Relaxed structures from a DFT study of atomic H adsorbed on Al-terminated θ-CuAl2(001) precovered with 10.9 O per nm²

They can include metastable forms and reference structures, such as a clean host or a free molecule. Learned potentials proposed many of the starting structures, and made any amorphous part.

A slab (Al64Cu24HO16), relaxed in rev-vdW-DF2 with the first 48 atoms held:
105
Lattice="12.0884 0 0 0 12.0884 0 0 0 22.5" pbc="T T F"
Al 3.979 0.957 6
Al 10.023 0.957 6
Al 0.957 2.065 6
Al 7.001 2.065 6
Al 5.088 3.979 6
Al 11.132 3.979 6
Al 2.065 5.088 6
Al 8.11 5.088 6
Al 3.979 7.001 6
Al 10.023 7.001 6
Al 0.957 8.11 6
Al 7.001 8.11 6
Al 5.088 10.023 6
Al 11.132 10.023 6
Al 2.065 11.132 6
Al 8.11 11.132 6
Cu 0 0 7.218
Cu 6.044 0 7.218
Cu 3.022 3.022 7.218
Cu 9.066 3.022 7.218
Cu 0 6.044 7.218
Cu 6.044 6.044 7.218
Cu 3.022 9.066 7.218
Cu 9.066 9.066 7.218
Al 2.065 0.957 8.435
Al 8.11 0.957 8.435
Al 5.088 2.065 8.435
Al 11.132 2.065 8.435
Al 0.957 3.979 8.435
Al 7.001 3.979 8.435
Al 3.979 5.088 8.435
Al 10.023 5.088 8.435
Al 2.065 7.001 8.435
Al 8.11 7.001 8.435
Al 5.088 8.11 8.435
Al 11.132 8.11 8.435
Al 0.957 10.023 8.435
Al 7.001 10.023 8.435
Al 3.979 11.132 8.435
Al 10.023 11.132 8.435
Cu 0 0 9.653
Cu 6.044 0 9.653
Cu 3.022 3.022 9.653
Cu 9.066 3.022 9.653
Cu 0 6.044 9.653
Cu 6.044 6.044 9.653
Cu 3.022 9.066 9.653
Cu 9.066 9.066 9.653
Al 7.011 2.086 10.706
Al 2.048 5.081 10.753
Al 0.95 8.099 10.811
Al 7.001 8.097 10.773
Al 2.015 11.123 10.788
Al 8.04 11.15 10.837
Al 10.089 0.945 10.878
Al 3.992 1.004 10.901
Al 5.106 4.04 10.87
Al 11.214 3.969 10.887
Al 8.094 5.066 10.897
Al 4.002 7.017 10.888
Al 11.059 10.046 10.949
Al 5.08 10.096 10.895
Al 10.102 7.047 11.023
Al 1.105 1.923 11.064
Cu 6.04 0.177 12.042
Cu 9.144 3.028 11.999
Cu 6.093 6.115 11.97
Cu 3.136 3.176 12.059
Cu 3.031 9.113 12.063
Cu 8.974 9.106 12.096
Cu 0.069 6.037 12.158
Cu 11.991 12.013 12.166
Al 7.638 1.585 13.345
Al 1.618 7.575 13.416
Al 1.518 10.631 13.429
H 9.108 2.642 13.507
Al 1.728 4.685 13.467
Al 7.132 7.548 13.712
Al 4.663 9.261 13.743
Al 7.177 10.896 13.747
Al 6.955 4.755 13.784
Al 4.477 6.274 13.827
O 7.763 9.21 13.833
Al 4.429 0.115 13.936
Al 2.262 1.745 13.863
Al 4.836 3.177 13.911
O 6.668 2.951 14.047
O 2.68 6.208 14.148
O 2.58 11.966 14.125
O 8.386 0.127 14.207
Al 10.262 0.015 14.294
O 0.854 9.066 14.286
Al 9.957 6.021 14.352
O 8.106 6.075 14.397
O 5.387 7.771 14.438
O 1.127 3.157 14.466
O 5.39 10.73 14.53
Al 11.418 3.046 14.644
O 5.205 4.832 14.6
Al 11.181 9.059 14.624
O 4.026 1.772 14.659
O 10.597 4.516 14.872
O 10.525 7.531 14.913
O 10.89 1.476 14.971
O 10.564 10.573 15.022

A slab (Al64Cu24HO16), relaxed in rev-vdW-DF2 with the first 48 atoms held:
105
Lattice="12.0884 0 0 0 12.0884 0 0 0 22.5" pbc="T T F"
Al 3.979 0.957 6
Al 10.023 0.957 6
Al 0.957 2.065 6
Al 7.001 2.065 6
Al 5.088 3.979 6
Al 11.132 3.979 6
Al 2.065 5.088 6
Al 8.11 5.088 6
Al 3.979 7.001 6
Al 10.023 7.001 6
Al 0.957 8.11 6
Al 7.001 8.11 6
Al 5.088 10.023 6
Al 11.132 10.023 6
Al 2.065 11.132 6
Al 8.11 11.132 6
Cu 0 0 7.218
Cu 6.044 0 7.218
Cu 3.022 3.022 7.218
Cu 9.066 3.022 7.218
Cu 0 6.044 7.218
Cu 6.044 6.044 7.218
Cu 3.022 9.066 7.218
Cu 9.066 9.066 7.218
Al 2.065 0.957 8.435
Al 8.11 0.957 8.435
Al 5.088 2.065 8.435
Al 11.132 2.065 8.435
Al 0.957 3.979 8.435
Al 7.001 3.979 8.435
Al 3.979 5.088 8.435
Al 10.023 5.088 8.435
Al 2.065 7.001 8.435
Al 8.11 7.001 8.435
Al 5.088 8.11 8.435
Al 11.132 8.11 8.435
Al 0.957 10.023 8.435
Al 7.001 10.023 8.435
Al 3.979 11.132 8.435
Al 10.023 11.132 8.435
Cu 0 0 9.653
Cu 6.044 0 9.653
Cu 3.022 3.022 9.653
Cu 9.066 3.022 9.653
Cu 0 6.044 9.653
Cu 6.044 6.044 9.653
Cu 3.022 9.066 9.653
Cu 9.066 9.066 9.653
Al 2.017 5.077 10.749
Al 7.06 2.064 10.767
Al 0.884 8.139 10.784
Al 6.994 8.079 10.804
Al 2.03 11.124 10.785
Al 3.978 1.019 10.902
Al 10.064 0.954 10.923
Al 5.108 4.003 10.863
Al 9.985 6.931 10.861
Al 3.975 7.011 10.88
Al 5.041 10.075 10.92
Al 8.021 11.123 10.886
Al 1.088 1.954 10.986
Al 11.137 3.972 10.954
Al 8.03 4.933 11.027
Al 11.037 10.099 10.961
Cu 6.042 6.097 11.991
Cu 5.975 0.147 12.056
Cu 9.19 2.94 12.145
Cu 3.085 3.197 12.057
Cu 0.02 6.056 12.094
Cu 8.95 9.019 12.13
Cu 2.942 9.078 12.069
Cu 12.07 12.076 12.121
H 10.397 9.204 12.866
Al 7.569 1.587 13.404
Al 1.568 4.654 13.447
Al 1.46 7.556 13.437
Al 1.382 10.567 13.436
Al 2.04 1.7 13.796
Al 6.844 4.711 13.839
Al 4.324 6.235 13.816
Al 6.948 7.541 13.796
Al 4.484 9.235 13.812
Al 6.967 10.881 13.828
Al 4.257 0.1 13.934
Al 4.707 3.141 13.942
O 7.534 9.204 13.91
O 6.549 2.908 14.131
O 2.534 6.178 14.144
O 2.429 11.92 14.116
Al 11.078 3.031 14.298
O 0.864 3.114 14.294
O 0.659 9.036 14.251
O 8.151 0.101 14.402
O 5.194 7.73 14.477
Al 10.929 9.053 14.529
O 3.837 1.75 14.635
O 5.074 4.806 14.592
O 7.882 6.083 14.57
O 5.19 10.723 14.574
Al 9.944 0.007 14.686
Al 9.685 6.024 14.727
O 10.384 4.496 14.894
O 10.653 1.514 14.987
O 10.369 7.526 15.074
O 10.474 10.571 15.183

A slab (Al64Cu24HO16), relaxed in rev-vdW-DF2 with the first 48 atoms held:
105
Lattice="12.0884 0 0 0 12.0884 0 0 0 22.5" pbc="T T F"
Al 3.979 0.957 6
Al 10.023 0.957 6
Al 0.957 2.065 6
Al 7.001 2.065 6
Al 5.088 3.979 6
Al 11.132 3.979 6
Al 2.065 5.088 6
Al 8.11 5.088 6
Al 3.979 7.001 6
Al 10.023 7.001 6
Al 0.957 8.11 6
Al 7.001 8.11 6
Al 5.088 10.023 6
Al 11.132 10.023 6
Al 2.065 11.132 6
Al 8.11 11.132 6
Cu 0 0 7.218
Cu 6.044 0 7.218
Cu 3.022 3.022 7.218
Cu 9.066 3.022 7.218
Cu 0 6.044 7.218
Cu 6.044 6.044 7.218
Cu 3.022 9.066 7.218
Cu 9.066 9.066 7.218
Al 2.065 0.957 8.435
Al 8.11 0.957 8.435
Al 5.088 2.065 8.435
Al 11.132 2.065 8.435
Al 0.957 3.979 8.435
Al 7.001 3.979 8.435
Al 3.979 5.088 8.435
Al 10.023 5.088 8.435
Al 2.065 7.001 8.435
Al 8.11 7.001 8.435
Al 5.088 8.11 8.435
Al 11.132 8.11 8.435
Al 0.957 10.023 8.435
Al 7.001 10.023 8.435
Al 3.979 11.132 8.435
Al 10.023 11.132 8.435
Cu 0 0 9.653
Cu 6.044 0 9.653
Cu 3.022 3.022 9.653
Cu 9.066 3.022 9.653
Cu 0 6.044 9.653
Cu 6.044 6.044 9.653
Cu 3.022 9.066 9.653
Cu 9.066 9.066 9.653
Al 2.039 5.071 10.744
Al 7.045 2.072 10.762
Al 0.928 8.12 10.775
Al 7.018 8.081 10.799
Al 2.003 11.117 10.786
Al 10.014 0.878 10.853
Al 3.958 1.009 10.885
Al 5.115 4.008 10.869
Al 11.18 3.958 10.859
Al 3.988 7.015 10.883
Al 5.055 10.07 10.899
Al 7.978 11.079 10.886
Al 1.08 1.963 10.993
Al 8.081 5.004 10.986
Al 10.06 7.035 10.988
Al 11.025 10.071 11.048
Cu 5.951 0.145 12.043
Cu 6.064 6.104 11.986
Cu 12.018 0.001 12.136
Cu 9.136 2.915 12.093
Cu 3.097 3.186 12.061
Cu 0.078 6.049 12.09
Cu 2.975 9.096 12.061
Cu 9.024 9.077 12.17
H 10.605 3.297 12.727
Al 7.518 1.569 13.373
Al 1.523 7.561 13.412
Al 1.419 10.602 13.412
Al 1.618 4.667 13.461
Al 2.086 1.724 13.823
Al 6.856 4.722 13.83
Al 4.369 6.253 13.816
Al 6.993 7.542 13.769
Al 4.515 9.246 13.804
Al 7.021 10.873 13.788
Al 4.295 0.108 13.936
Al 4.727 3.155 13.947
O 7.623 9.198 13.86
O 6.569 2.92 14.128
O 2.581 6.195 14.147
O 2.46 11.941 14.119
O 0.7 9.049 14.191
O 8.186 0.114 14.322
Al 10.969 9.065 14.324
Al 10.021 0.04 14.429
O 0.926 3.145 14.361
Al 11.157 3.084 14.452
O 5.25 7.751 14.467
O 5.096 4.817 14.6
O 7.912 6.078 14.559
O 5.247 10.724 14.556
O 3.877 1.758 14.651
Al 9.713 6.026 14.711
O 10.38 7.563 14.889
O 10.469 10.571 14.941
O 10.668 1.524 14.956
O 10.43 4.534 15.043

A slab (Al64Cu24HO16), relaxed in rev-vdW-DF2 with the first 48 atoms held:
105
Lattice="12.0884 0 0 0 12.0884 0 0 0 22.5" pbc="T T F"
Al 3.979 0.957 6
Al 10.023 0.957 6
Al 0.957 2.065 6
Al 7.001 2.065 6
Al 5.088 3.979 6
Al 11.132 3.979 6
Al 2.065 5.088 6
Al 8.11 5.088 6
Al 3.979 7.001 6
Al 10.023 7.001 6
Al 0.957 8.11 6
Al 7.001 8.11 6
Al 5.088 10.023 6
Al 11.132 10.023 6
Al 2.065 11.132 6
Al 8.11 11.132 6
Cu 0 0 7.218
Cu 6.044 0 7.218
Cu 3.022 3.022 7.218
Cu 9.066 3.022 7.218
Cu 0 6.044 7.218
Cu 6.044 6.044 7.218
Cu 3.022 9.066 7.218
Cu 9.066 9.066 7.218
Al 2.065 0.957 8.435
Al 8.11 0.957 8.435
Al 5.088 2.065 8.435
Al 11.132 2.065 8.435
Al 0.957 3.979 8.435
Al 7.001 3.979 8.435
Al 3.979 5.088 8.435
Al 10.023 5.088 8.435
Al 2.065 7.001 8.435
Al 8.11 7.001 8.435
Al 5.088 8.11 8.435
Al 11.132 8.11 8.435
Al 0.957 10.023 8.435
Al 7.001 10.023 8.435
Al 3.979 11.132 8.435
Al 10.023 11.132 8.435
Cu 0 0 9.653
Cu 6.044 0 9.653
Cu 3.022 3.022 9.653
Cu 9.066 3.022 9.653
Cu 0 6.044 9.653
Cu 6.044 6.044 9.653
Cu 3.022 9.066 9.653
Cu 9.066 9.066 9.653
Al 7.055 2.083 10.75
Al 1.905 4.921 10.8
Al 0.932 8.119 10.811
Al 7.043 8.079 10.784
Al 2.023 11.124 10.79
Al 8.077 11.181 10.825
Al 4.013 0.998 10.911
Al 5.14 4.011 10.873
Al 11.151 3.975 10.928
Al 8.113 5.035 10.917
Al 4.176 7.18 10.95
Al 5.108 10.091 10.892
Al 11.059 10.055 10.932
Al 10.116 1.048 11.024
Al 10.102 7.052 11.021
Al 1.113 1.898 11.07
H 2.941 6.118 11.368
Cu 6.052 0.146 12.047
Cu 6.145 6.09 11.976
Cu 3.167 3.125 12.075
Cu 9.13 3.081 12.108
Cu 8.98 9.122 12.098
Cu 3.046 9.152 12.073
Cu 0.045 6.038 12.183
Cu 12.013 11.987 12.17
Al 7.71 1.552 13.358
Al 1.66 7.564 13.409
Al 1.538 10.621 13.445
Al 1.749 4.651 13.488
Al 7.155 7.518 13.741
Al 7.094 4.654 13.754
Al 4.546 6.231 13.839
Al 4.656 9.224 13.778
O 7.77 9.191 13.825
Al 7.165 10.87 13.769
Al 2.285 1.734 13.89
Al 4.9 3.133 13.948
Al 4.437 0.087 13.95
O 6.719 2.866 14.125
O 2.733 6.179 14.109
O 2.585 11.96 14.147
O 8.382 0.073 14.248
O 0.888 9.044 14.296
Al 10.248 12.072 14.3
O 1.108 3.124 14.444
Al 9.975 6.009 14.352
O 8.131 6.066 14.411
Al 11.373 3.025 14.534
O 5.414 7.744 14.466
O 5.392 10.698 14.55
O 5.293 4.793 14.579
O 4.05 1.746 14.685
Al 11.222 9.036 14.655
O 10.834 1.473 14.934
O 10.601 4.502 14.873
O 10.548 7.516 14.924
O 10.607 10.555 15.029
